Relaxed structures: amorphous SiO2/HfO2 with an oxide layer of 75% Nb and 25% V

Each slab has the added oxide between SiO2 below and HfO2 above. Learned potentials melted, quenched and relaxed it. DFT then relaxed only its middle, for up to 12 steps.

A slab (Hf24Nb6O116Si24V2), relaxed in r2SCAN:
172
Lattice="10.5 0 0 0 10.5 0 0 0 30" pbc="T T F"
O 1.223 1.496 5.432
O 0.797 4.043 5.425
O 8.543 4.627 5.401
O 10.306 6.548 5.423
O 3.434 2.932 5.716
O 5.775 4.204 5.661
O 0.224 9.252 5.76
Si 10.056 5 5.905
Si 1.808 2.898 6.04
Si 1.114 0.074 6.213
Si 7.151 4.893 6.224
O 6.842 6.506 6.257
O 2.092 7.518 6.253
Si 0.482 7.724 6.305
O 2.669 10.062 6.266
Si 4.738 3.371 6.619
O 4.549 8.046 6.562
Si 3.081 8.616 6.9
Si 5.918 7.465 7.194
O 5.706 2.26 7.389
O 10.038 4.964 7.536
O 0.391 0.531 7.581
O 1.788 3.089 7.678
O 7.397 4.171 7.671
O 6.677 8.809 7.675
O 8.363 1.619 7.766
O 4.088 4.281 7.815
O 0.072 7.45 7.88
Si 7.131 2.637 8.156
Si 9.507 0.617 8.389
O 1.87 5.605 8.54
O 5.611 6.534 8.486
O 2.691 8.867 8.466
O 8.942 9.605 8.493
Si 2.647 4.184 8.55
Si 0.286 5.98 8.561
Si 7.537 9.067 9.021
O 6.676 2.866 9.739
Si 6.691 6.238 9.739
O 9.765 1.068 9.883
O 7.492 7.655 9.852
Si 2.965 9.415 9.936
O 2.626 3.5 9.995
O 7.975 5.234 10.125
O 10.38 5.89 10.101
O 6.95 10.153 10.081
O 4.415 10.094 10.217
O 1.896 0.061 10.35
O 5.683 5.403 10.685
O 9.774 3.393 10.848
Si 9.35 4.946 10.92
O 2.765 8.114 10.876
Si 6.069 3.818 10.974
Si 5.734 10.176 11.155
Si 9.697 1.833 11.268
Si 3.061 3.335 11.538
O 4.648 3.344 11.544
Si 1.807 0.597 11.889
O 2.792 1.845 12.138
O 5.732 8.878 12.142
O 5.852 0.944 12.169
O 0.374 1.238 12.183
O 8.432 1.478 12.173
O 7.004 3.631 12.281
O 2.273 4.542 12.307
Si 2.396 8.166 12.444
O 9.63 5.298 12.502
O 1.208 7.15 12.783
O 2.105 9.754 12.786
Nb 7.017 1.955 13.306
Nb 0.84 5.347 13.334
O 3.674 7.637 13.292
Si 5.037 8.458 13.543
O 1.091 3.655 14.371
O 6.039 7.551 14.404
O 4.551 9.783 14.371
O 7.627 0.667 14.57
O 7.963 3.5 14.675
O 5.538 2.323 14.783
O 8.383 8.74 15.01
O 0.738 5.95 15.138
O 1.71 0.135 15.364
Si 7.185 7.766 15.515
V 3.344 10.134 15.62
O 7.714 6.278 15.89
O 9.486 1.322 16.129
Nb 1.204 4.294 16.136
Nb 8.018 4.434 16.176
Nb 8.241 10.261 16.201
O 3.926 1.017 16.411
V 5.418 2.052 16.442
O 1.694 2.478 16.736
O 6.678 8.76 16.722
O 3.209 8.917 16.718
O 6.577 0.966 16.788
O 9.787 4.061 16.831
O 2.883 4.718 16.756
Nb 0.623 0.841 16.854
O 6.403 3.669 16.867
O 9.961 9.56 16.901
O 4.705 2.475 18.316
O 8.076 10.254 18.444
O 0.18 1.845 18.475
O 1.368 10.257 18.455
O 1.069 4.659 18.642
O 8.064 4.955 18.595
O 1.147 7.666 18.587
O 4.661 7.674 18.624
O 8.206 7.724 18.646
O 8.055 2.471 18.709
Hf 3.04 3.841 18.66
O 4.727 4.943 18.743
O 4.651 10.159 18.72
Hf 2.95 8.809 18.885
Hf 6.369 8.846 18.875
Hf 9.91 8.78 18.866
Hf 9.731 3.598 19.042
Hf 6.374 3.658 19.035
O 2.724 2.162 19.892
Hf 4.518 1.034 20.092
Hf 8.087 1.016 20.121
Hf 1.143 6.235 20.113
Hf 1.036 1.01 20.157
Hf 4.653 6.335 20.18
Hf 8.151 6.326 20.155
O 6.242 2.13 20.382
O 2.87 7.397 20.391
O 6.412 7.428 20.384
O 9.937 7.379 20.415
O 2.877 4.87 20.506
O 9.885 10.107 20.456
O 9.826 2.212 20.627
O 6.434 4.909 20.641
O 9.844 4.909 20.6
O 2.82 10.145 20.581
O 6.471 10.109 20.557
O 4.618 0.765 22.249
O 8.123 0.766 22.249
O 1.111 0.769 22.254
O 1.121 6.021 22.263
O 4.627 6.02 22.255
O 8.122 6.019 22.258
O 4.622 3.492 22.44
O 8.121 3.491 22.449
O 4.617 8.74 22.448
O 1.119 3.495 22.452
O 1.117 8.741 22.455
O 8.121 8.738 22.45
Hf 2.872 4.611 22.739
Hf 6.372 4.609 22.737
Hf 9.869 4.61 22.744
Hf 2.867 9.858 22.738
Hf 6.37 9.854 22.732
Hf 9.867 9.858 22.738
Hf 1.117 2.022 23.839
Hf 4.62 2.023 23.831
Hf 8.118 2.018 23.835
Hf 1.119 7.274 23.848
Hf 4.62 7.271 23.841
Hf 8.119 7.271 23.845
O 2.867 0.73 24.205
O 6.37 0.726 24.201
O 9.865 0.727 24.212
O 2.878 5.979 24.213
O 6.37 5.976 24.214
O 9.868 5.978 24.22
O 2.873 3.171 24.261
O 6.366 3.168 24.261
O 9.867 3.17 24.269
O 2.869 8.422 24.269
O 6.369 8.42 24.265
O 9.867 8.422 24.273

A slab (Hf24Nb6O116Si24V2), relaxed in r2SCAN:
172
Lattice="10.5 0 0 0 10.5 0 0 0 30" pbc="T T F"
O 5.078 5.465 5.33
O 4.267 8.167 5.277
O 4.216 2.88 5.405
O 3.462 0.288 5.52
O 9.48 2.924 5.717
O 1.594 2.156 5.799
O 6.843 3.628 5.769
O 1.657 8.867 5.916
Si 5.261 3.991 6.03
Si 5.203 6.975 5.956
Si 3.259 9.254 6.027
Si 3.172 1.799 6.076
O 6.788 7.422 6.058
O 10.28 0.239 6.152
O 8.656 5.58 6.24
Si 0.085 1.847 6.348
Si 8.335 3.964 6.344
O 9.494 8.159 6.288
Si 0.212 9.227 6.639
Si 8.275 7.118 6.72
O 4.516 6.729 7.396
O 4.916 3.97 7.643
O 3.715 9.208 7.598
O 3.427 1.845 7.687
O 0.013 2.103 7.95
O 8.313 3.641 7.925
O 8.092 7.309 8.34
O 0.502 9.185 8.258
Si 3.869 7.798 8.395
Si 4.4 2.756 8.616
Si 9.313 2.744 8.818
O 2.362 7.375 8.823
O 5.733 1.923 9.011
O 8.271 1.474 9.262
Si 1.145 8.32 9.441
O 9.377 5.335 9.693
Si 8.908 6.872 9.7
O 4.816 7.77 9.695
O 3.75 3.688 9.755
Si 6.845 1.324 10.022
O 10.339 7.569 10.008
O 10.038 3.081 10.221
O 1.439 4.978 10.179
O 6.116 10.395 10.486
Si 10.445 4.574 10.648
O 1.704 9.271 10.646
Si 2.907 4.628 10.76
O 7.943 7.003 10.961
O 3.554 6.07 11.243
Si 4.52 7.429 11.249
O 3.929 1.122 11.526
O 7.038 2.037 11.476
Si 4.992 10.383 11.703
O 4.207 8.955 11.823
O 2.657 3.529 11.925
O 10.053 9.64 12.011
Si 1.135 10.003 11.99
O 1.45 1.105 12.067
O 10.29 4.773 12.237
O 5.73 7.002 12.191
Si 2.814 1.971 12.366
Si 7.311 6.933 12.441
Si 7.025 1.374 12.975
O 5.789 0.303 13.058
O 7.912 8.294 13.135
Si 8.972 9.519 13.21
O 8.326 0.472 13.307
O 7.484 5.637 13.383
O 1.752 9.446 13.407
Si 0.09 5.019 13.808
O 3.146 2.252 13.939
O 6.989 2.625 13.954
O 1.727 4.911 14.058
O 10.163 6.612 14.062
O 9.812 9.145 14.577
O 9.748 4.097 14.817
O 4.971 4.331 14.848
Hf 6.964 4.326 14.826
Nb 3.055 3.914 14.968
Nb 1.303 9.332 15.256
Nb 9.385 7.33 15.623
O 2.42 8.015 15.82
O 8.186 5.831 16.026
O 7.613 8.217 16.023
O 1.881 0.302 16.128
O 7.176 0.625 16.245
O 1.923 3.132 16.177
O 9.752 1.129 16.385
O 3.221 5.501 16.428
O 0.194 5.959 16.503
O 7.85 3.253 16.556
O 0.073 8.438 16.733
Nb 9.434 4.436 16.956
V 8.23 1.423 17.093
O 5.881 5.979 17.33
Hf 1.051 1.717 17.378
O 4.594 3.204 17.436
Hf 1.779 6.88 17.427
V 6.777 7.536 17.367
O 5.541 8.566 17.776
Nb 4.319 4.939 17.925
O 10.096 3.028 18.141
O 9.098 5.29 18.469
O 7.964 7.755 18.644
O 8.329 0.495 18.723
O 2.465 5.357 18.684
O 0.525 0.31 18.781
O 2.263 2.494 18.815
O 3.171 7.905 18.754
O 5.598 0.44 18.952
O 0.572 7.518 19.043
O 3.19 0.228 19.268
Hf 4.325 2.015 19.268
Hf 9.925 9.216 19.314
O 7.419 3.658 19.351
Nb 4.468 9.29 19.406
O 4.386 4.073 19.756
Hf 9.426 3.814 20.084
O 5.817 6.168 20.16
Hf 7.163 0.642 20.451
Hf 2.108 4.054 20.45
O 0.445 5.088 20.456
O 6.002 9.073 20.53
Hf 1.572 0.824 20.557
Hf 7.265 7.344 20.601
Hf 1.998 7.479 20.553
O 0.531 2.507 20.709
Hf 6.308 4.21 20.747
O 5.773 2.14 20.772
O 0.771 9.334 20.785
O 8.557 9.221 20.879
O 3.406 8.93 21.037
O 8.479 2.115 21.078
O 3.146 2.151 21.078
O 8.259 5.566 21.068
O 3.008 5.82 21.143
O 1.984 0.449 22.68
O 7.233 0.446 22.681
O 1.984 3.947 22.682
O 7.231 3.948 22.682
O 1.983 7.448 22.68
O 7.234 7.444 22.68
O 4.511 0.448 22.881
O 9.763 0.445 22.88
O 9.761 3.942 22.881
O 4.511 3.951 22.881
O 4.512 7.448 22.879
O 9.762 7.446 22.878
Hf 3.401 2.199 23.165
Hf 8.65 2.194 23.166
Hf 3.4 5.7 23.166
Hf 8.651 5.695 23.165
Hf 3.401 9.197 23.165
Hf 8.652 9.196 23.165
Hf 0.739 0.443 24.268
Hf 5.986 0.446 24.268
Hf 0.737 3.943 24.268
Hf 5.986 3.948 24.269
Hf 0.736 7.444 24.267
Hf 5.989 7.446 24.267
O 2.035 2.195 24.638
O 7.281 2.196 24.637
O 2.035 5.698 24.639
O 7.285 5.699 24.64
O 2.035 9.196 24.638
O 7.284 9.199 24.637
O 4.841 2.2 24.693
O 10.093 2.193 24.693
O 4.844 5.7 24.692
O 10.094 5.694 24.69
O 4.843 9.197 24.692
O 10.093 9.194 24.692

A slab (Hf24Nb6O116Si24V2), relaxed in r2SCAN:
172
Lattice="10.5 0 0 0 10.5 0 0 0 30" pbc="T T F"
O 6.141 0.869 5.317
O 4.824 8.987 5.438
O 6.362 3.542 5.544
O 5.346 5.989 5.495
O 8.602 1.873 5.604
O 3.577 0.885 5.938
Si 7.016 2.098 5.944
Si 4.957 0.007 6.045
O 0.947 1.643 6.078
O 10.083 3.88 6.067
O 9.335 6.486 6.128
Si 5.143 7.518 6.105
O 1.465 5.712 6.172
Si 9.977 2.309 6.413
Si 5.979 4.816 6.474
Si 10.425 5.354 6.623
O 6.708 7.78 6.585
O 1.809 9.721 6.73
Si 2.174 0.802 6.758
Si 7.979 6.825 7.004
O 3.753 7.246 6.968
O 7.331 5.355 7.193
Si 2.366 6.455 7.322
O 6.782 2.084 7.557
O 5.356 10.391 7.643
O 5.014 4.557 7.754
O 1.222 7.476 7.868
O 9.706 1.882 7.959
Si 1.21 9.049 8.077
O 10.347 5.186 8.239
O 8.545 7.534 8.323
Si 6.513 0.741 8.414
O 2.41 1.189 8.354
O 2.702 5.34 8.449
O 10.334 9.829 8.353
O 7.905 10.429 8.432
Si 9.359 0.531 8.794
Si 4.13 4.897 9.07
O 2.123 9.339 9.408
Si 2.458 0.399 9.758
O 6.112 1.224 9.92
Si 10.427 5.359 9.876
O 5.032 5.914 9.887
Si 8.368 7.375 9.922
O 3.662 3.661 10.001
O 9.325 0.9 10.348
O 8.944 5.902 10.293
O 6.829 7.68 10.355
O 1.149 6.346 10.503
O 3.809 0.409 10.572
O 1.372 1.177 10.627
O 0.168 4.01 10.724
O 9.356 8.354 10.73
Si 5.57 6.918 11.031
Si 5.111 1.101 11.2
Si 0.013 0.961 11.439
O 4.191 7.768 11.351
Si 3.492 3.566 11.621
Nb 2.586 6.759 11.712
O 4.679 2.503 11.963
O 3.494 5.163 12.097
Si 9.451 8.987 12.216
O 0.158 10.046 12.171
O 5.649 0.088 12.313
O 2.089 3.155 12.279
Si 0.495 3.556 12.275
O 6.122 6.196 12.361
O 8.07 9.747 12.435
O 10.233 2.142 12.479
O 1.911 7.366 13.211
Si 6.751 9.963 13.31
O 0.044 4.582 13.413
O 9.825 8.039 13.459
O 6.267 8.506 13.869
Nb 6.289 6.607 14.248
O 1.905 9.906 14.333
O 7.034 0.496 14.492
O 7.863 5.679 14.686
O 4.63 6.123 14.83
Nb 0.721 8.253 14.813
Hf 9.728 4.921 15.246
O 4.532 0.936 15.449
O 9.257 2.939 15.615
O 0.235 6.661 15.599
Nb 3.063 10.204 15.752
O 2.502 8.14 15.864
O 10.308 9.373 16.053
Nb 6.262 0.843 16.237
O 1.062 4.081 16.196
O 6.858 2.594 16.35
O 6.16 7.271 16.272
O 7.541 9.659 16.588
Hf 4.031 7.153 16.675
O 2.031 0.585 16.917
O 4.405 9.318 16.934
V 8.489 2.837 17.122
O 3.098 5.47 17.249
Si 7.044 8.238 17.182
O 8.993 4.728 17.295
O 8.835 1.21 17.598
V 1.858 4.325 17.621
O 8.52 7.676 17.56
Nb 9.524 9.58 17.799
O 6.085 0.649 18.112
O 2.972 3.051 18.223
O 0.124 7.998 18.542
O 6.23 8.396 18.542
O 0.546 2.747 18.68
O 0.801 5.291 18.715
O 3.881 7.503 18.68
O 7.531 3.06 18.82
Hf 9.405 6.177 18.824
Hf 1.913 1.176 18.876
O 0.233 10.433 19
Hf 4.603 9.716 19.11
O 3.95 1.136 19.278
O 8.343 9.73 19.376
O 7.463 6.108 19.497
O 2.515 9.714 19.682
Hf 7.386 1.077 19.811
O 5.193 4.674 19.981
Hf 3.993 3.009 20.17
Hf 3.86 6.27 20.22
Hf 0.659 3.807 20.331
O 9.335 4.699 20.342
Hf 7.289 8.162 20.3
Hf 0.862 8.717 20.262
Hf 7.275 4.237 20.364
O 2.6 4.619 20.394
O 6.053 10.004 20.476
O 9.289 7.533 20.684
O 8.921 1.911 20.796
O 2.058 2.143 20.757
O 5.901 2.292 20.753
O 2.097 7.255 20.789
O 5.53 7.255 20.859
O 0.419 3.371 22.409
O 3.913 3.373 22.407
O 7.421 3.37 22.406
O 0.418 8.62 22.404
O 3.913 8.622 22.404
O 7.421 8.621 22.402
O 0.422 0.844 22.599
O 3.921 0.848 22.598
O 7.422 0.846 22.6
O 0.424 6.092 22.6
O 3.921 6.096 22.599
O 7.423 6.094 22.594
Hf 2.171 1.965 22.892
Hf 5.672 1.962 22.89
Hf 9.173 1.962 22.892
Hf 2.171 7.213 22.89
Hf 5.673 7.212 22.885
Hf 9.174 7.211 22.887
Hf 0.422 4.627 23.993
Hf 3.921 4.63 23.99
Hf 7.423 4.628 23.987
Hf 0.421 9.876 23.989
Hf 3.92 9.879 23.988
Hf 7.422 9.875 23.987
O 2.172 0.528 24.418
O 5.671 0.526 24.417
O 9.172 0.525 24.419
O 2.17 3.337 24.364
O 5.67 3.338 24.358
O 9.172 3.335 24.362
O 2.174 5.779 24.42
O 5.674 5.778 24.414
O 9.171 5.778 24.416
O 2.169 8.587 24.36
O 5.671 8.586 24.353
O 9.171 8.584 24.356

A slab (Hf24Nb6O116Si24V2), relaxed in r2SCAN:
172
Lattice="10.5 0 0 0 10.5 0 0 0 30" pbc="T T F"
O 1.266 4.502 5.346
O 9.204 5.132 5.522
O 0.423 7.21 5.454
O 2.024 1.841 5.671
O 6.231 4.824 5.71
O 1.295 9.807 5.739
O 7.524 7.031 5.779
Si 0.225 5.643 5.91
O 9.134 9.117 5.894
O 6.347 9.361 5.86
O 3.734 3.728 6.054
Si 7.704 5.474 6.117
Si 2.143 3.384 6.175
Si 0.193 8.676 6.179
Si 7.675 8.526 6.341
O 3.873 10.435 6.263
Si 2.305 0.413 6.404
Si 4.957 4.532 6.739
Si 5.14 9.681 6.936
O 4.251 5.845 7.377
O 0.579 5.734 7.504
O 1.551 3.405 7.716
O 7.866 5.01 7.666
O 4.654 8.32 7.675
O 0.396 8.59 7.771
O 2.048 0.667 7.988
O 5.615 3.677 7.956
O 7.579 8.41 7.966
O 5.914 10.472 8.137
O 7.849 2.363 8.405
Si 7.139 3.821 8.485
Si 4.088 7.032 8.465
Si 1.022 4.642 8.628
O 2.556 7.418 8.815
Si 7.001 9.549 8.961
Si 1.189 8.236 9.119
O 8.333 10.422 9.312
Si 2.13 0.583 9.569
O 10.206 4.402 9.594
Si 8.047 1.443 9.71
O 2.156 4.997 9.72
O 4.894 6.533 9.793
O 1.755 9.555 9.895
O 7.554 4.264 10.01
O 3.566 1.119 10.147
O 0.207 7.586 10.22
O 1.065 1.537 10.315
O 6.32 8.919 10.259
O 9.173 2.223 10.525
Si 9.035 3.847 10.555
O 6.745 1.408 10.669
Si 2.143 4.99 11.361
Si 4.969 6.206 11.397
Si 3.842 0.862 11.743
Si 5.629 9.092 11.714
O 3.611 5.464 11.824
Si 0.05 7.209 11.803
O 4.195 9.798 11.754
Si 1.275 1.997 11.856
O 1.785 3.519 11.876
O 6.217 5.361 12.018
O 1.041 5.956 12.004
O 8.989 6.765 11.967
O 9.067 4.069 12.184
O 5.231 7.609 12.17
Si 6.585 1.189 12.274
O 2.455 1.111 12.514
O 5.043 1.678 12.484
O 6.633 10.071 12.562
O 10.452 1.801 12.745
O 0.347 8.288 12.967
O 7.727 1.963 13.095
Nb 7.593 6.174 13.109
Si 9.167 2.723 13.183
O 7.102 7.685 13.977
O 2.453 9.275 14.495
O 8.051 5.247 14.577
V 1.068 8.367 14.648
O 9.584 3.095 14.67
O 1.735 4.106 15.032
O 1.507 6.841 15.155
O 8.249 9.992 15.198
O 5.175 9.756 15.287
O 1.976 1.212 15.371
Nb 0.785 2.612 15.554
Nb 6.852 8.925 15.585
O 0.091 9.009 15.918
O 5.814 4.85 15.973
Nb 3.447 10.398 16.004
O 9.986 5.624 16.506
O 7.273 7.175 16.548
Nb 8.227 5.365 16.634
O 10.095 1.403 16.681
Hf 1.716 5.389 16.663
O 3.66 6.404 16.799
O 3.997 1.257 17.057
Hf 9.281 10.098 17.085
V 4.797 5.076 17.204
O 3.094 9.122 17.203
O 0.777 3.535 17.293
O 7.903 3.593 17.355
O 3.31 4.045 17.416
O 7.179 9.491 17.398
O 1.599 6.68 18.28
O 5.568 3.864 18.443
O 8.225 5.999 18.517
O 5.408 6.329 18.517
O 8.53 1.105 18.631
Hf 10.498 2.126 18.601
O 9.119 8.54 18.617
Hf 3.575 7.588 18.687
O 0.245 10.387 18.656
Hf 3.857 2.47 18.82
Hf 7.071 7.809 18.815
O 5.754 1.459 18.881
O 1.948 1.82 19.015
Nb 7.269 2.712 19.011
O 5.158 8.848 19.118
Hf 0.411 7.927 19.386
O 9.298 3.492 19.521
O 2.29 8.804 19.692
Hf 1.731 0.14 20.279
Hf 5.2 5.141 20.331
Hf 8.742 5.245 20.334
O 7.309 9.241 20.313
Hf 9.006 10.359 20.337
Hf 5.642 10.476 20.282
O 3.909 3.684 20.386
O 7.032 3.943 20.442
O 3.731 0.826 20.51
O 3.832 6.634 20.545
O 10.34 6.482 20.595
O 0.026 1.369 20.719
O 7.095 6.563 20.678
O 7.271 1.291 20.78
O 0.094 9.226 20.907
O 1.877 0.134 22.387
O 5.383 0.131 22.392
O 8.874 0.134 22.39
O 1.882 5.388 22.387
O 5.386 5.38 22.39
O 8.882 5.383 22.387
O 1.882 2.658 22.588
O 5.383 2.655 22.595
O 8.88 2.659 22.591
O 1.88 7.911 22.573
O 5.379 7.905 22.58
O 8.877 7.908 22.577
Hf 0.129 1.544 22.876
Hf 3.63 1.544 22.883
Hf 7.131 1.541 22.884
Hf 0.129 6.793 22.865
Hf 3.628 6.791 22.87
Hf 7.129 6.789 22.87
Hf 1.883 4.13 23.973
Hf 5.384 4.126 23.977
Hf 8.884 4.129 23.975
Hf 1.879 9.374 23.966
Hf 5.38 9.372 23.971
Hf 8.879 9.373 23.969
O 0.125 0.163 24.341
O 3.625 0.162 24.345
O 0.131 5.419 24.338
O 3.63 5.418 24.342
O 7.134 5.417 24.345
O 7.128 0.161 24.35
O 0.134 2.978 24.404
O 3.632 2.978 24.409
O 7.134 2.976 24.412
O 0.13 8.223 24.392
O 3.627 8.223 24.396
O 7.129 8.22 24.397

A slab (Hf24Nb6O116Si24V2), relaxed in r2SCAN:
172
Lattice="10.5 0 0 0 10.5 0 0 0 30" pbc="T T F"
O 4.432 2.27 5.304
O 1.666 3.479 5.421
O 6.175 0.134 5.59
O 9.395 3.806 5.649
O 7.003 2.709 5.722
Si 5.783 1.675 6.032
Si 3.135 2.977 6.037
O 8.606 9.774 5.973
O 6.801 7.912 6.246
O 7.207 5.324 6.264
O 0.163 8.031 6.296
Si 0.353 3.848 6.373
Si 7.929 3.869 6.375
Si 7.053 9.508 6.416
O 0.58 0.2 6.53
O 3.737 4.37 6.603
O 2.503 6.864 6.749
Si 10.016 9.482 6.713
O 2.725 1.775 7.043
O 0.433 5.36 6.989
Si 6.63 6.561 7.151
Si 0.928 6.899 7.202
Si 3.577 5.791 7.348
O 5.041 6.431 7.44
Si 1.262 1.297 7.533
O 0.365 2.667 7.519
O 5.627 1.62 7.666
O 8.175 3.65 7.962
O 6.676 9.743 7.989
O 9.646 9.429 8.281
O 7.392 6.573 8.596
Si 6.426 0.661 8.724
O 2.892 5.455 8.78
O 0.65 7.372 8.758
O 1.536 0.612 8.961
O 7.923 1.244 8.986
Si 7.779 2.829 9.288
Si 10.178 8.483 9.448
O 3.67 2.057 9.747
O 6.22 3.179 9.728
O 9.328 5.432 9.953
Si 8.092 6.421 10.009
O 5.686 0.632 10.119
Si 2.508 1.005 10.235
O 8.847 7.864 10.329
Si 5.143 2.151 10.418
Si 3.126 5.725 10.434
O 0.721 3.946 10.528
O 8.717 3.021 10.552
O 0.245 9.241 10.72
O 4.616 6.289 10.812
O 3.181 10.195 10.915
Si 9.701 4.216 10.953
O 3.119 4.266 11.15
O 7.126 5.921 11.164
O 2.104 6.752 11.266
O 1.787 1.833 11.423
Si 1.801 3.435 11.617
O 5.185 2.346 11.989
Si 5.729 6.036 11.975
Nb 9.788 8.504 12.316
Si 3.812 9.933 12.403
O 5.458 9.901 12.399
O 9.588 4.411 12.521
Si 2.114 7.578 12.729
O 3.485 8.399 12.827
O 5.411 4.768 12.912
O 9.841 6.814 12.912
O 6.005 7.276 12.98
O 0.991 8.78 13.017
O 1.473 3.877 13.128
O 8.24 9.264 13.068
Si 5.556 3.193 13.312
O 3.266 0.547 13.39
V 6.476 8.909 13.411
O 7.09 2.977 13.803
Nb 0.282 5.162 13.921
O 1.786 6.538 13.907
O 4.55 2.627 14.421
Si 3.482 1.393 14.774
O 6.023 9.156 14.895
O 9.295 1.617 14.96
O 9.314 4.723 15.035
O 2.091 2.015 15.255
Nb 8.212 3.136 15.337
O 1.311 4.875 15.611
O 4.171 0.397 15.816
O 7.462 6.982 15.796
O 4.025 6.084 15.968
O 8.403 9.632 16.135
O 6.652 4.149 16.29
O 0.181 7.434 16.331
V 9.193 0.557 16.463
Nb 2.27 6.446 16.542
O 2.695 8.368 16.462
O 7.564 1.859 16.609
O 0.269 10.485 16.597
Hf 5.89 6.045 16.662
Hf 1.896 3.186 16.846
Nb 8.894 7.595 16.878
O 3.868 2.995 17.055
O 10.089 3.081 17.091
Hf 4.247 9.571 17.323
Hf 5.688 2.49 17.379
O 5.562 7.937 17.562
O 2.349 5.011 17.83
O 5.591 0.54 17.942
Hf 1 8.974 17.909
O 8.661 6.2 18.067
O 2.558 10.261 18.232
O 9.116 0.92 18.361
O 1.874 7.207 18.435
O 9.363 8.716 18.365
O 1.483 2.183 18.542
O 5.651 5.609 18.592
Nb 9.955 2.753 18.938
O 5.774 2.809 19.297
O 8.46 3.732 19.497
O 4.541 9.272 19.502
O 0.368 4.387 19.587
Hf 5.707 7.658 19.596
O 0.581 9.72 19.761
Hf 1.966 0.758 19.898
Hf 2.026 5.635 19.852
O 7.104 9.232 19.897
Hf 5.675 0.467 19.968
Hf 9.106 5.595 19.975
Hf 8.92 10.188 19.986
O 3.338 4.094 20.155
Hf 5.156 4.5 20.199
O 4.026 6.609 20.432
O 7.498 1.167 20.524
O 3.833 1.254 20.507
O 0.085 1.573 20.493
O 7.293 6.532 20.504
O 0.268 6.668 20.519
O 2.061 0.126 22.115
O 5.562 0.13 22.115
O 9.069 0.126 22.116
O 2.06 5.376 22.116
O 5.559 5.379 22.114
O 9.068 5.377 22.116
O 2.06 2.654 22.312
O 5.557 2.657 22.308
O 9.058 2.654 22.313
O 2.057 7.904 22.315
O 5.557 7.906 22.312
O 9.054 7.903 22.314
Hf 0.309 1.541 22.599
Hf 3.808 1.543 22.599
Hf 7.307 1.544 22.6
Hf 0.306 6.791 22.602
Hf 3.806 6.793 22.601
Hf 7.305 6.793 22.602
Hf 2.06 4.128 23.701
Hf 5.558 4.128 23.699
Hf 9.061 4.128 23.7
Hf 2.058 9.379 23.701
Hf 5.557 9.379 23.7
Hf 9.058 9.377 23.701
O 0.31 0.171 24.073
O 3.807 0.173 24.072
O 7.309 0.173 24.07
O 0.309 2.982 24.123
O 3.81 2.982 24.125
O 7.306 2.983 24.125
O 0.31 5.422 24.075
O 3.808 5.424 24.073
O 7.309 5.422 24.071
O 0.305 8.231 24.125
O 3.808 8.233 24.126
O 7.303 8.232 24.128
